Relaxed point defects in InGeSe3 (R-3)

Each is one defect in a periodic cell, named by the atoms that it adds and removes. Nearby atoms may have rearranged, and its site needn't be the most stable one. Unless it was free, the lattice is the bulk crystal's, which may come from another functional.

One Se vacancy (Ge10In10Se29, charge -1, atomic moments summing to 0.6 μB), relaxed in r2SCAN+rVV10:
49
Lattice="0 -7.6216 -6.7636 9.9007 -5.7162 0 -3.3002 -9.5269 6.7636" pbc="T T T"
In 6.604 -11.447 -6.749
Ge 0.386 -7.619 -5.113
Se 8.768 -15.328 -5.01
Se 8.701 -11.381 -5.015
Se 5.447 -9.596 -4.992
Se 5.581 -13.338 -4.948
Se 2.108 -11.37 -4.944
Se 1.224 -13.308 -1.902
Se 7.584 -17.187 -1.785
Se 4.436 -15.139 -1.795
Se 7.773 -13.409 -1.795
Se 4.298 -11.436 -1.779
Se 7.722 -9.454 -1.786
Se 1.124 -9.417 -1.777
Se 4.476 -7.654 -1.78
Se 1.004 -5.709 -1.756
Ge 3.295 -17.152 -1.265
Ge -0.02 -11.408 -1.224
Ge 6.598 -11.435 -1.202
Ge 3.299 -5.69 -1.156
In 0.088 -15.144 -0.305
In 6.544 -19.125 0.034
In 6.606 -15.263 -0.047
In 3.321 -13.349 0.018
In 3.321 -9.501 -0.037
In -0.007 -7.615 0.025
In 6.655 -7.588 0.032
In 0.006 -3.755 -0.008
Ge 3.269 -17.18 1.117
Ge -0.001 -11.49 1.151
Ge 6.594 -11.443 1.173
Ge 3.297 -5.694 1.217
Se 5.562 -17.123 1.732
Se 2.013 -15.237 1.687
Se -1.112 -13.527 1.693
Se 2.291 -11.452 1.742
Se 5.472 -13.45 1.763
Se -1.172 -9.527 1.778
Se 5.428 -9.477 1.773
Se 2.165 -7.718 1.755
Se -1.018 -5.745 1.776
Se 1.044 -9.497 4.813
Se -2.24 -11.488 4.931
Se 4.459 -11.498 4.927
Se 1.132 -13.229 5.02
Se -2.193 -7.605 5.031
Se 4.397 -15.23 5.092
Ge 6.648 -15.291 5.967
In -0.08 -11.343 6.735

One Se vacancy (Ge10In10Se29, charge -3, atomic moments summing to 0.7 μB), relaxed in r2SCAN+rVV10:
49
Lattice="0 -7.6216 -6.7636 9.9007 -5.7162 0 -3.3002 -9.5269 6.7636" pbc="T T T"
Ge 0.359 -7.596 -5.158
Se 8.661 -11.373 -5.062
Se 8.737 -15.327 -5.044
Se 5.568 -13.302 -4.98
Se 5.537 -9.575 -4.98
Se 2.073 -11.385 -4.907
Se 7.63 -17.184 -1.766
Se 4.506 -15.153 -1.803
Se 1.103 -13.49 -1.772
Se 7.783 -13.402 -1.812
Se 4.287 -11.443 -1.807
Se 1.12 -9.478 -1.768
Se 7.711 -9.451 -1.801
Se 4.444 -7.639 -1.787
Se 1.004 -5.715 -1.763
Ge 3.325 -17.167 -1.296
Ge 0.012 -11.499 -1.156
Ge 6.588 -11.435 -1.227
Ge 3.306 -5.634 -1.171
In 6.642 -19.167 0.033
In -0.08 -15.61 0.009
In 6.626 -15.268 -0.03
In 3.238 -13.418 -0.046
In 3.305 -9.522 -0.048
In 0.013 -7.603 0.012
In 6.634 -7.573 0.018
In 0.037 -3.7 -0.042
In -0.188 -18.658 0.191
Ge 3.342 -17.162 1.093
Ge 6.597 -11.447 1.148
Ge -0.002 -11.488 1.225
Ge 3.28 -5.667 1.202
Se 5.642 -17.146 1.709
Se 5.456 -13.432 1.726
Se 2.326 -11.479 1.717
Se 5.43 -9.475 1.748
Se 2.187 -7.712 1.733
Se -1.016 -5.701 1.741
Se 2.222 -15.21 1.786
Se -1.103 -13.488 1.803
Se -1.139 -9.454 1.763
Se 1.177 -9.539 4.639
Se 4.535 -11.497 4.924
Se -2.284 -11.449 4.9
Se -2.256 -7.603 4.942
Se 4.325 -15.227 5.075
Se 1.041 -13.125 5.054
Ge 6.596 -15.248 5.906
In 3.26 -13.276 6.703

One interstitial In atom (Ge10In11Se30, charge +1), loosely relaxed in r2SCAN+rVV10:
51
Lattice="0 -7.6216 -6.7636 9.9007 -5.7162 0 -3.3002 -9.5269 6.7636" pbc="T T T"
Ge 0.037 -7.674 -5.579
Se 5.606 -13.328 -5.052
Se 8.78 -11.397 -5.021
Se 5.52 -9.624 -5.047
Se 2.34 -7.721 -5.039
Se 8.562 -15.111 -4.677
Se 2.524 -11.301 -4.666
Se 1.121 -6.072 -2.132
Se 7.434 -9.387 -2.046
Se 7.64 -17.164 -1.752
Se 4.502 -15.149 -1.782
Se 1.213 -13.448 -1.779
Se 7.809 -13.361 -1.757
Se 1.173 -9.516 -1.774
Se 4.467 -7.704 -1.753
Se 4.348 -11.473 -1.686
In 0.049 -3.83 -1.369
Ge 3.369 -17.145 -1.207
Ge 0.037 -11.492 -1.17
Ge 3.291 -5.727 -1.223
Ge 6.638 -11.427 -1.118
In 6.631 -19.065 0.024
In 0.044 -15.286 -0.036
In 6.642 -15.241 -0.007
In 3.335 -13.383 0.049
In 3.318 -9.557 0.02
In 0.035 -7.675 -0.006
In 6.61 -7.628 0.013
Ge 3.359 -17.159 1.163
Ge 0.055 -11.475 1.194
Ge 3.303 -5.714 1.172
Ge 6.631 -11.425 1.272
In 0.055 -3.831 1.307
Se 5.644 -17.153 1.778
Se 2.154 -15.223 1.791
Se -1.086 -13.469 1.761
Se 5.494 -13.44 1.785
Se 2.341 -11.455 1.801
Se -1.105 -9.49 1.75
Se 5.473 -9.442 1.831
Se 2.168 -7.693 1.776
Se -1.061 -6.039 2.111
Se -1.903 -11.26 4.631
Se 1.128 -13.274 4.937
Se 4.315 -15.288 4.956
Se 4.512 -11.509 4.957
Se 1.082 -9.534 4.953
Se -2.169 -7.566 5.043
Ge 6.598 -15.287 5.557
In 3.337 -13.333 6.698
In 0.071 -11.443 6.714

One interstitial In atom (Ge10In11Se30, charge +3), relaxed in r2SCAN+rVV10:
51
Lattice="0 -7.6216 -6.7636 9.9007 -5.7162 0 -3.3002 -9.5269 6.7636" pbc="T T T"
Ge -0.041 -7.635 -5.578
Se 2.175 -11.362 -5.07
Se 5.453 -9.623 -5.094
Se 2.302 -7.633 -5.083
Se 5.659 -13.31 -5.002
Se 8.697 -11.375 -5.007
Se 8.858 -15.38 -4.941
In 3.308 -9.525 -3.387
Se 7.604 -17.142 -1.797
Se 1.259 -13.354 -1.841
Se 7.812 -13.397 -1.771
Se 7.651 -9.391 -1.838
Se 0.947 -5.745 -1.776
Se 4.43 -15.12 -1.732
Se 4.308 -11.42 -1.69
Se 1.155 -9.437 -1.683
Se 4.431 -7.689 -1.705
Ge 3.304 -17.138 -1.184
Ge -0.011 -11.476 -1.205
Ge 6.652 -11.42 -1.199
Ge 3.224 -5.685 -1.197
In 0.049 -15.142 -0.164
In -0.097 -3.761 -0.16
In 6.587 -19.051 0.001
In 6.618 -15.247 -0.014
In 6.709 -7.668 0.14
In 3.256 -13.439 0.158
In -0.057 -7.509 0.154
In 3.28 -9.536 0.251
Ge 3.316 -17.108 1.196
Ge 0.003 -11.443 1.175
Ge 6.587 -11.419 1.186
Ge 3.38 -5.746 1.187
Se -1.125 -13.46 1.722
Se 5.603 -17.153 1.785
Se 2.049 -15.229 1.834
Se 5.486 -13.424 1.793
Se 2.279 -11.487 1.85
Se -1.155 -9.467 1.793
Se -1.014 -5.588 1.791
Se 5.469 -9.442 1.858
Se 2.141 -7.645 1.856
Se 1.164 -13.313 4.897
Se -2.159 -11.516 4.886
Se 1.027 -9.473 4.908
Se 4.324 -15.371 4.951
Se 4.459 -11.493 4.96
Se -2.18 -7.534 4.961
Ge 6.622 -15.258 5.564
In 0.022 -11.427 6.504
In 3.363 -13.458 6.594

One interstitial In atom (Ge10In11Se30, charge -1), loosely relaxed in r2SCAN+rVV10:
51
Lattice="0 -7.6216 -6.7636 9.9007 -5.7162 0 -3.3002 -9.5269 6.7636" pbc="T T T"
In 6.582 -11.406 -6.709
Ge -0.007 -7.593 -5.489
Se 5.573 -13.357 -4.988
Se 8.756 -11.297 -4.951
Se 2.3 -7.664 -4.96
Se 5.505 -9.563 -4.928
Se 8.42 -14.937 -4.63
Se 2.68 -11.215 -4.64
Se 1.043 -5.839 -1.973
Ge -0.001 -11.487 -1.87
Se 7.569 -9.387 -1.853
Se 7.388 -17.182 -1.706
Se 4.463 -15.151 -1.724
Se 1.268 -13.628 -1.734
Se 7.754 -13.333 -1.71
Se 4.353 -11.431 -1.661
Se 1.287 -9.321 -1.718
Se 4.467 -7.645 -1.699
Ge 3.335 -17.134 -1.108
Ge 3.26 -5.688 -1.15
Ge 6.616 -11.401 -1.032
In 0.045 -3.786 -0.625
In 0.04 -19.037 0.003
In 0.01 -15.262 0.029
In 6.613 -15.241 0.038
In 0.023 -7.669 -0.018
In 6.585 -7.619 0.043
In 6.602 -19.034 0.067
In 3.268 -13.348 0.063
In 3.295 -9.529 0.067
Ge 0.008 -11.474 0.649
Ge 3.278 -5.69 1.239
Ge 3.358 -17.118 1.267
Ge 6.567 -11.455 1.346
Se -1.083 -9.577 1.635
Se -1.076 -13.375 1.674
Se 2.193 -11.427 1.683
Se 5.388 -13.451 1.809
Se 2.137 -7.656 1.845
Se 5.631 -17.119 1.885
Se 2.119 -15.206 1.877
Se 5.432 -9.443 1.882
Se -1.159 -6.238 2.117
In 0.009 -3.824 2.158
Se -2.005 -11.343 4.82
Se 4.296 -15.24 5.042
Se 1.12 -13.257 5.004
Se 4.407 -11.53 5.032
Se 1.046 -9.558 5.034
Se -2.205 -7.579 5.09
Ge 6.571 -15.272 5.653

One interstitial In atom (Ge10In11Se30, charge -3), loosely relaxed in r2SCAN+rVV10:
51
Lattice="0 -7.6216 -6.7636 9.9007 -5.7162 0 -3.3002 -9.5269 6.7636" pbc="T T T"
In 3.503 -9.777 -6.673
Ge -0.031 -7.643 -5.629
In 6.327 -11.426 -5.487
Se 2.267 -7.598 -5.069
Se 8.941 -11.313 -4.847
Se 8.851 -15.253 -4.746
Se 1.846 -11.439 -4.682
Se 5.558 -9.295 -4.199
Se 5.222 -13.337 -4.144
Se 7.597 -17.134 -1.848
Se 1.118 -13.416 -1.777
Se 7.716 -13.339 -1.752
Se 4.142 -7.698 -1.799
Se 4.349 -15.263 -1.708
Se 1.143 -9.404 -1.701
Se 7.781 -9.393 -1.654
Se 4.261 -11.292 -1.64
Se 0.917 -5.662 -1.554
Ge 3.176 -17.277 -1.204
Ge -0.016 -11.396 -1.232
Ge 6.595 -11.325 -1.121
Ge 3.257 -5.665 -1.091
In 6.565 -19.135 -0.15
In -0.026 -15.361 -0.076
In 6.572 -15.232 -0.079
In 3.261 -13.332 -0.028
In 3.361 -9.411 0.142
In -0.017 -7.598 0.091
In 6.511 -7.234 0.054
In -0.081 -3.696 0.148
Ge -0.062 -11.452 1.135
Ge 3.306 -17.274 1.197
Ge 6.556 -11.373 1.23
Ge 3.226 -5.565 1.37
Se 5.653 -17.236 1.586
Se -1.218 -13.448 1.633
Se 2.184 -15.243 1.659
Se 5.417 -13.399 1.686
Se 2.221 -11.452 1.771
Se -1.224 -9.484 1.775
Se 2.115 -7.652 1.822
Se 5.449 -9.412 1.88
Se -1.089 -5.746 1.876
Se 4.572 -15.427 4.227
Se 0.807 -13.512 4.253
Se 4.542 -11.385 4.654
Se 0.986 -9.481 4.798
Se -2.184 -7.602 4.913
Se -2.14 -11.561 5.028
In 3.142 -13.562 5.345
Ge 6.548 -15.322 5.48

One interstitial In atom (Ge10In11Se30, charge +2, atomic moments summing to 0.7 μB), relaxed in r2SCAN+rVV10:
51
Lattice="0 -7.6216 -6.7636 9.9007 -5.7162 0 -3.3002 -9.5269 6.7636" pbc="T T T"
Ge -0.028 -7.621 -5.621
Se 2.114 -11.384 -5.095
Se 5.5 -9.643 -5.129
Se 2.304 -7.57 -5.125
Se 8.861 -15.36 -4.969
Se 5.636 -13.285 -4.983
Se 8.701 -11.377 -5.023
In 3.307 -9.525 -3.388
Se 7.611 -17.143 -1.782
Se 7.806 -13.398 -1.758
Se 1.24 -13.345 -1.822
Se 7.647 -9.414 -1.808
Se 0.972 -5.769 -1.794
Se 4.434 -15.115 -1.748
Se 4.304 -11.483 -1.65
Se 4.494 -7.669 -1.681
Se 1.108 -9.414 -1.649
Ge 3.31 -17.135 -1.222
Ge -0.011 -11.462 -1.161
Ge 6.637 -11.438 -1.156
Ge 3.246 -5.693 -1.192
In 0.028 -15.154 -0.17
In -0.07 -3.791 -0.165
In 6.589 -19.053 0.001
In 6.616 -15.245 -0.015
In 6.681 -7.642 0.149
In 3.277 -13.425 0.16
In 3.29 -9.54 0.216
In -0.045 -7.547 0.16
Ge 3.319 -17.119 1.154
Ge -0.003 -11.443 1.215
Ge 6.604 -11.428 1.224
Ge 3.362 -5.738 1.183
Se -1.129 -13.463 1.737
Se 5.598 -17.152 1.77
Se 2.066 -15.236 1.811
Se 5.504 -13.436 1.816
Se -1.175 -9.477 1.826
Se -0.997 -5.607 1.8
Se 2.281 -11.476 1.859
Se 5.47 -9.451 1.866
Se 2.157 -7.658 1.857
Se 4.308 -15.354 4.947
Se 1.148 -13.3 4.895
Se -2.161 -11.51 4.881
Se 4.478 -11.481 4.928
Se 1.026 -9.484 4.897
Se -2.199 -7.523 4.935
Ge 6.607 -15.249 5.526
In 0.013 -11.422 6.538
In 3.349 -13.418 6.587

One interstitial In atom (Ge10In11Se30, charge -2, atomic moments summing to 0.7 μB), loosely relaxed in r2SCAN+rVV10:
51
Lattice="0 -7.6216 -6.7636 9.9007 -5.7162 0 -3.3002 -9.5269 6.7636" pbc="T T T"
In 3.491 -9.729 -6.688
Ge -0.011 -7.61 -5.601
In 6.354 -11.329 -5.484
Se 2.27 -7.585 -5.017
Se 8.776 -15.237 -4.828
Se 8.951 -11.284 -4.831
Se 1.881 -11.432 -4.662
Se 5.329 -13.449 -4.404
Se 5.528 -9.267 -4.177
Se 7.609 -17.126 -1.848
Se 1.117 -13.419 -1.78
Se 4.37 -15.232 -1.709
Se 7.728 -13.382 -1.743
Se 4.272 -11.363 -1.696
Se 1.125 -9.393 -1.721
Se 4.297 -7.628 -1.706
Se 7.796 -9.469 -1.644
Se 0.924 -5.688 -1.601
Ge 3.173 -17.232 -1.208
Ge -0.007 -11.407 -1.227
Ge 6.583 -11.398 -1.114
Ge 3.245 -5.614 -1.118
In 6.571 -19.104 -0.142
In -0.03 -15.35 -0.063
In 6.568 -15.254 -0.055
In 3.255 -13.349 -0.02
In 3.3 -9.451 0.072
In -0.034 -7.595 0.097
In 6.56 -7.483 0.054
In -0.023 -3.725 0.145
Ge -0.062 -11.443 1.138
Ge 3.294 -17.251 1.202
Ge 6.554 -11.437 1.243
Ge 3.213 -5.563 1.325
Se 5.633 -17.221 1.625
Se -1.223 -13.435 1.633
Se 2.173 -15.224 1.674
Se 5.404 -13.446 1.738
Se 2.228 -11.441 1.755
Se -1.223 -9.484 1.784
Se 5.416 -9.461 1.831
Se 2.13 -7.653 1.786
Se -1.083 -5.735 1.879
Se 0.786 -13.463 4.225
Se 4.444 -15.482 4.501
Se 4.561 -11.327 4.64
Se 0.983 -9.445 4.789
Se -2.207 -7.589 4.907
Se -2.169 -11.547 5.028
In 3.095 -13.403 5.353
Ge 6.56 -15.298 5.526

One interstitial Ge atom (Ge11In10Se30, charge +4), relaxed in r2SCAN+rVV10:
51
Lattice="0 -7.6216 -6.7636 9.9007 -5.7162 0 -3.3002 -9.5269 6.7636" pbc="T T T"
Ge -0.035 -7.651 -5.492
Se 5.668 -13.326 -5.009
Se 8.703 -11.37 -4.964
Se 2.224 -11.343 -4.994
Se 5.401 -9.6 -4.985
Se 2.318 -7.715 -4.964
Se 8.858 -15.413 -4.922
Ge 3.307 -9.525 -3.389
Se 1.29 -13.363 -1.874
Se 7.651 -9.357 -1.856
Se 7.601 -17.152 -1.815
Se 7.799 -13.399 -1.808
Se 4.289 -11.337 -1.808
Se 1.206 -9.456 -1.793
Se 4.384 -7.708 -1.783
Se 0.94 -5.725 -1.77
Se 4.405 -15.129 -1.724
Ge 0.002 -11.485 -1.263
Ge 6.642 -11.4 -1.277
Ge 3.224 -5.677 -1.201
Ge 3.284 -17.146 -1.134
In 0.07 -15.113 -0.192
In -0.119 -3.751 -0.168
In 6.59 -19.044 0.033
In 6.614 -15.256 -0.043
In -0.072 -7.478 0.134
In 3.238 -13.47 0.177
In 3.268 -9.498 0.205
In 6.728 -7.683 0.153
Ge 0.026 -11.437 1.123
Ge 6.55 -11.412 1.125
Ge 3.382 -5.755 1.193
Ge 3.301 -17.095 1.252
Se -1.099 -13.453 1.711
Se -1.14 -9.463 1.749
Se 5.603 -17.148 1.804
Se 5.49 -13.424 1.758
Se 2.299 -11.467 1.804
Se 5.443 -9.441 1.824
Se 2.12 -7.651 1.842
Se -1.05 -5.581 1.758
Se 2.013 -15.216 1.862
Se 1.186 -13.309 4.912
Se -2.136 -11.519 4.925
Se 1.011 -9.494 4.946
Se 4.362 -15.384 4.988
Se 4.447 -11.498 5
Se -2.184 -7.537 4.994
Ge 6.66 -15.266 5.633
In 0.037 -11.46 6.546
In 3.384 -13.487 6.609

One interstitial Ge atom (Ge11In10Se30, charge -2), loosely relaxed in r2SCAN+rVV10:
51
Lattice="0 -7.6216 -6.7636 9.9007 -5.7162 0 -3.3002 -9.5269 6.7636" pbc="T T T"
In 6.558 -11.468 -6.641
Ge -0.006 -7.736 -5.228
Se 2.062 -10.608 -5.069
Se 8.48 -15.398 -5
Se 5.646 -13.404 -4.951
Se 8.726 -11.399 -4.919
Se 5.563 -9.67 -4.845
Ge 2.039 -8.322 -3.931
Se 1.215 -13.259 -2.015
Se 7.47 -17.23 -1.833
Se 4.38 -15.194 -1.791
Se 4.3 -11.512 -1.774
Se 7.694 -9.432 -1.759
Se 7.77 -13.425 -1.727
Se 0.949 -9.501 -1.694
Se 4.346 -7.565 -1.658
Se 1.016 -5.68 -1.561
Ge 3.21 -17.185 -1.182
Ge -0.178 -11.501 -1.192
Ge 6.608 -11.435 -1.164
In -0.146 -15.241 -1.08
Ge 3.224 -5.685 -0.581
In 3.31 -9.609 -0.091
In 6.557 -15.275 -0.024
In 3.269 -13.476 0.05
In 6.464 -7.618 0.006
In 6.549 -19.101 0.098
In -0.055 -3.69 0.074
In -0.012 -7.595 0.156
Se 0.01 -16.821 0.882
Ge 3.191 -17.159 1.237
Ge -0.067 -11.59 1.173
Ge 6.614 -11.456 1.211
Se -1.102 -13.629 1.628
Se 2.193 -7.962 1.641
Se 5.565 -17.162 1.68
Se 2.241 -11.58 1.684
Se 5.484 -13.438 1.768
Se -1.204 -9.576 1.768
Se 5.36 -9.553 1.794
Se -1.002 -5.704 1.867
Ge 3.176 -5.63 1.926
Se 2.524 -15.082 2.056
Se 1.169 -9.66 4.39
Se 7.342 -13.271 4.805
Se -2.322 -11.486 4.84
Se 4.388 -11.537 5.041
Se 4.328 -15.262 5.119
Se 1.137 -13.422 5.072
Ge 6.586 -15.303 5.852
In -0.035 -11.407 6.285

One interstitial Ge atom (Ge11In10Se30, charge -4), loosely relaxed in r2SCAN+rVV10:
51
Lattice="0 -7.6216 -6.7636 9.9007 -5.7162 0 -3.3002 -9.5269 6.7636" pbc="T T T"
Se 2.469 -7.764 -5.27
Se 8.665 -11.011 -5.146
Se 5.424 -9.553 -5.093
Se 5.877 -13.283 -4.78
Se 2.286 -11.366 -4.816
Ge -0.114 -7.566 -4.63
Se 1.357 -6.05 -3.125
Se 7.42 -9.378 -2.04
Se 7.661 -17.029 -1.794
Se 4.488 -15.088 -1.793
Se 1.17 -13.392 -1.792
Se 1.211 -9.379 -1.802
Se 7.874 -13.333 -1.729
Se 4.359 -11.437 -1.678
Se 4.444 -7.62 -1.619
Ge 3.304 -17.095 -1.283
Ge 0.086 -11.34 -1.281
Ge 6.684 -11.404 -1.113
Ge 0.818 -5.818 -0.907
Ge 3.241 -5.692 -0.906
In -0.241 -3.562 -0.558
In 6.634 -18.988 -0.094
In -0.059 -15.306 -0.104
In 6.655 -15.12 -0.057
In 3.162 -2.053 -0.095
In 3.354 -20.925 -0.025
In 3.33 -13.323 0.015
In 3.289 -9.5 0.006
In 6.593 -7.549 0.096
In 0.105 -7.567 0.805
Ge 3.306 -17.133 1.091
Ge 0.055 -11.445 1.076
Ge 6.715 -11.375 1.297
Ge 3.574 -5.633 1.437
Se 8.693 -8.226 1.518
Se 5.604 -17.007 1.68
Se 2.152 -15.147 1.696
Se -1.099 -13.364 1.687
Se 5.485 -13.385 1.734
Se 2.292 -11.418 1.787
Se 5.365 -9.504 1.823
Se -1.173 -9.595 1.896
Se 2.509 -7.724 2.069
Se -1.156 -5.874 2.403
Se 1.045 -9.496 4.85
Se 4.464 -11.416 4.854
Se -2.219 -11.279 4.867
Se 4.331 -15.241 5.067
Se 1.132 -13.299 5.06
Se -2.278 -7.632 5.088
Ge 6.515 -15.234 6.231

One interstitial Ge atom (Ge11In10Se30, charge +1, atomic moments summing to 0.7 μB), relaxed in r2SCAN+rVV10:
51
Lattice="0 -7.6216 -6.7636 9.9007 -5.7162 0 -3.3002 -9.5269 6.7636" pbc="T T T"
Ge -0.027 -7.649 -5.602
Se 2.105 -11.358 -5.066
Se 5.495 -9.636 -5.065
Se 2.304 -7.599 -5.082
Se 8.728 -11.385 -5.005
Se 8.839 -15.356 -4.924
Se 5.617 -13.266 -4.94
Ge 3.306 -9.53 -3.386
Se 7.672 -9.415 -1.857
Se 7.604 -17.152 -1.776
Se 1.222 -13.366 -1.821
Se 7.782 -13.387 -1.771
Se 0.994 -5.794 -1.835
Se 4.426 -15.129 -1.747
Se 4.304 -11.456 -1.692
Se 1.112 -9.416 -1.708
Se 4.504 -7.698 -1.709
Ge 3.298 -17.142 -1.199
Ge -0.006 -11.454 -1.187
Ge 6.638 -11.405 -1.179
Ge 3.259 -5.72 -1.198
In -0.056 -3.797 -0.158
In 0.028 -15.177 -0.135
In 6.58 -19.065 0.005
In 6.623 -15.232 -0.019
In 3.273 -13.41 0.123
In 6.667 -7.637 0.138
In -0.026 -7.541 0.119
In 3.311 -9.517 0.18
Ge 3.312 -17.124 1.179
Ge 0.006 -11.436 1.191
Ge 6.603 -11.418 1.208
Ge 3.352 -5.714 1.187
Se -1.122 -13.451 1.733
Se 5.604 -17.144 1.766
Se 2.081 -15.216 1.812
Se 5.494 -13.428 1.79
Se 2.287 -11.472 1.837
Se -1.153 -9.468 1.811
Se -1.012 -5.65 1.816
Se 5.456 -9.472 1.899
Se 2.163 -7.651 1.852
Se -2.144 -11.489 4.847
Se 4.32 -15.307 4.932
Se 1.145 -13.308 4.903
Se 4.455 -11.489 4.941
Se 1.018 -9.49 4.915
Se -2.19 -7.532 4.96
Ge 6.606 -15.261 5.538
In 3.334 -13.42 6.636
In -0.005 -11.442 6.576

One interstitial Ge atom (Ge11In10Se30, charge -1, atomic moments summing to 0.6 μB), loosely relaxed in r2SCAN+rVV10:
51
Lattice="0 -7.6216 -6.7636 9.9007 -5.7162 0 -3.3002 -9.5269 6.7636" pbc="T T T"
In 6.616 -11.432 -6.651
Ge 0.039 -7.747 -5.179
Se 2.069 -10.855 -5.084
Se 8.5 -15.392 -4.974
Se 5.58 -13.356 -4.927
Se 8.743 -11.417 -4.879
Se 5.577 -9.698 -4.849
Ge 2.108 -8.464 -3.924
Se 1.231 -13.258 -1.987
Se 7.489 -17.224 -1.803
Se 4.381 -15.181 -1.767
Se 7.671 -9.433 -1.765
Se 7.743 -13.418 -1.718
Se 4.269 -11.485 -1.744
Se 4.374 -7.638 -1.713
Se 0.974 -5.716 -1.666
Se 0.956 -9.476 -1.631
Ge 3.21 -17.17 -1.173
Ge -0.159 -11.496 -1.171
Ge 6.573 -11.432 -1.157
In -0.143 -15.214 -0.986
Ge 3.229 -5.69 -0.915
In 6.541 -15.275 -0.001
In 3.282 -9.59 -0.017
In 6.483 -7.617 0.029
In -0.105 -3.72 0.03
In 6.551 -19.094 0.122
In 3.276 -13.455 0.079
In -0.059 -7.592 0.161
Se 0.024 -16.886 0.924
Ge 3.189 -17.163 1.244
Ge -0.072 -11.567 1.194
Ge 6.585 -11.443 1.217
Ge 3.217 -5.622 1.502
Se -1.079 -13.631 1.626
Se 5.564 -17.16 1.708
Se 2.234 -11.531 1.718
Se 2.168 -7.812 1.725
Se 5.477 -13.425 1.803
Se -1.213 -9.56 1.801
Se 5.357 -9.512 1.808
Se -1.02 -5.685 1.842
Se 2.506 -15.086 2.065
Se 1.154 -9.619 4.42
Se 7.359 -13.276 4.845
Se -2.334 -11.497 4.869
Se 1.181 -13.38 4.984
Se 4.403 -11.515 5.036
Se 4.328 -15.265 5.158
Ge 6.597 -15.299 5.898
In -0.041 -11.432 6.265

One interstitial Ge atom (Ge11In10Se30, charge -3, atomic moments summing to 0.7 μB), loosely relaxed in r2SCAN+rVV10:
51
Lattice="0 -7.6216 -6.7636 9.9007 -5.7162 0 -3.3002 -9.5269 6.7636" pbc="T T T"
Se 2.552 -7.759 -5.349
Se 8.582 -11.073 -5.153
Se 5.428 -9.556 -5.102
Ge -0.02 -7.499 -5.037
Se 8.676 -15.462 -4.946
Se 5.768 -13.261 -4.88
Se 2.286 -11.272 -4.883
Se 1.289 -6.31 -3.163
Se 4.501 -15.103 -1.793
Se 1.187 -13.379 -1.777
Se 7.585 -9.369 -1.813
Se 7.64 -17.072 -1.737
Se 7.812 -13.326 -1.736
Se 4.334 -11.423 -1.671
Se 1.167 -9.416 -1.709
Se 4.44 -7.643 -1.646
Ge 3.332 -17.108 -1.282
Ge 0.052 -11.379 -1.191
Ge 6.654 -11.388 -1.095
Ge 0.671 -5.827 -0.995
Ge 3.146 -5.731 -1.034
In -0.004 -15.259 -0.12
In 6.622 -19.003 -0.046
In 6.644 -15.126 -0.038
In 3.356 -13.33 0.026
In 3.29 -9.492 0.038
In 6.573 -7.585 0.074
In -0.024 -3.619 0.089
In 0.124 -7.618 0.749
Ge 3.313 -17.137 1.094
Ge 0.05 -11.458 1.167
Ge 6.665 -11.404 1.297
Ge 3.472 -5.631 1.325
Se 5.606 -17.026 1.704
Se 2.171 -15.148 1.706
Se -1.103 -13.403 1.747
Se 5.49 -13.408 1.805
Se 2.314 -11.431 1.813
Se 5.408 -9.476 1.835
Se -1.188 -9.569 1.928
Se 2.48 -7.698 2.082
Se -1.107 -5.697 2.249
Se 4.482 -11.435 4.845
Se 1.073 -9.485 4.81
Se 4.323 -15.261 5.041
Se 1.118 -13.352 4.978
Se -2.276 -11.441 4.972
Se -2.229 -7.579 5.029
Ge 6.552 -15.222 5.977
In -0.017 -11.501 6.515
In 3.3 -13.297 6.67

One interstitial Se atom (Ge10In10Se31, charge +2), loosely relaxed in r2SCAN+rVV10:
51
Lattice="0 -7.6216 -6.7636 9.9007 -5.7162 0 -3.3002 -9.5269 6.7636" pbc="T T T"
Ge -0.01 -7.627 -5.518
Se 8.749 -11.352 -4.954
Se 3.316 -9.523 -4.951
Se 8.808 -15.345 -4.905
Se 5.622 -13.311 -4.936
Se 5.853 -9.656 -4.754
Se 2.232 -7.164 -4.763
Se 1.874 -11.711 -4.731
Se 7.599 -17.142 -1.784
Se 4.44 -15.153 -1.781
Se 1.168 -13.365 -1.771
Se 7.783 -13.39 -1.786
Se 4.307 -11.443 -1.783
Se 1.148 -9.424 -1.763
Se 7.717 -9.445 -1.719
Se 4.474 -7.688 -1.748
Se 0.996 -5.683 -1.736
Ge 3.338 -17.16 -1.209
Ge -0.015 -11.399 -1.173
Ge 6.589 -11.45 -1.159
Ge 3.279 -5.741 -1.152
In 0.009 -15.116 -0.052
In 6.611 -19.016 0.011
In 6.623 -15.213 -0.034
In 3.312 -13.336 0.023
In 3.315 -9.559 -0.01
In -0.003 -7.634 0.035
In -0.084 -3.861 0.031
In 6.601 -7.657 0.093
Ge 3.334 -17.075 1.169
Ge 6.569 -11.46 1.216
Ge 0.016 -11.384 1.2
Ge 3.343 -5.786 1.224
Se 5.613 -17.115 1.763
Se 2.112 -15.178 1.8
Se 5.441 -13.454 1.789
Se -1.139 -13.371 1.79
Se 2.308 -11.442 1.788
Se 5.433 -9.475 1.825
Se -1.175 -9.442 1.817
Se 2.19 -7.763 1.773
Se -1.035 -5.76 1.812
Se 1.057 -9.336 4.834
Se 1.298 -13.41 4.869
Se -2.336 -11.566 4.884
Se 4.328 -15.3 5.028
Se 4.463 -11.527 4.971
Se -2.169 -7.543 4.987
Ge 6.612 -15.225 5.626
In 0.017 -11.433 5.892
In 3.375 -13.401 6.743
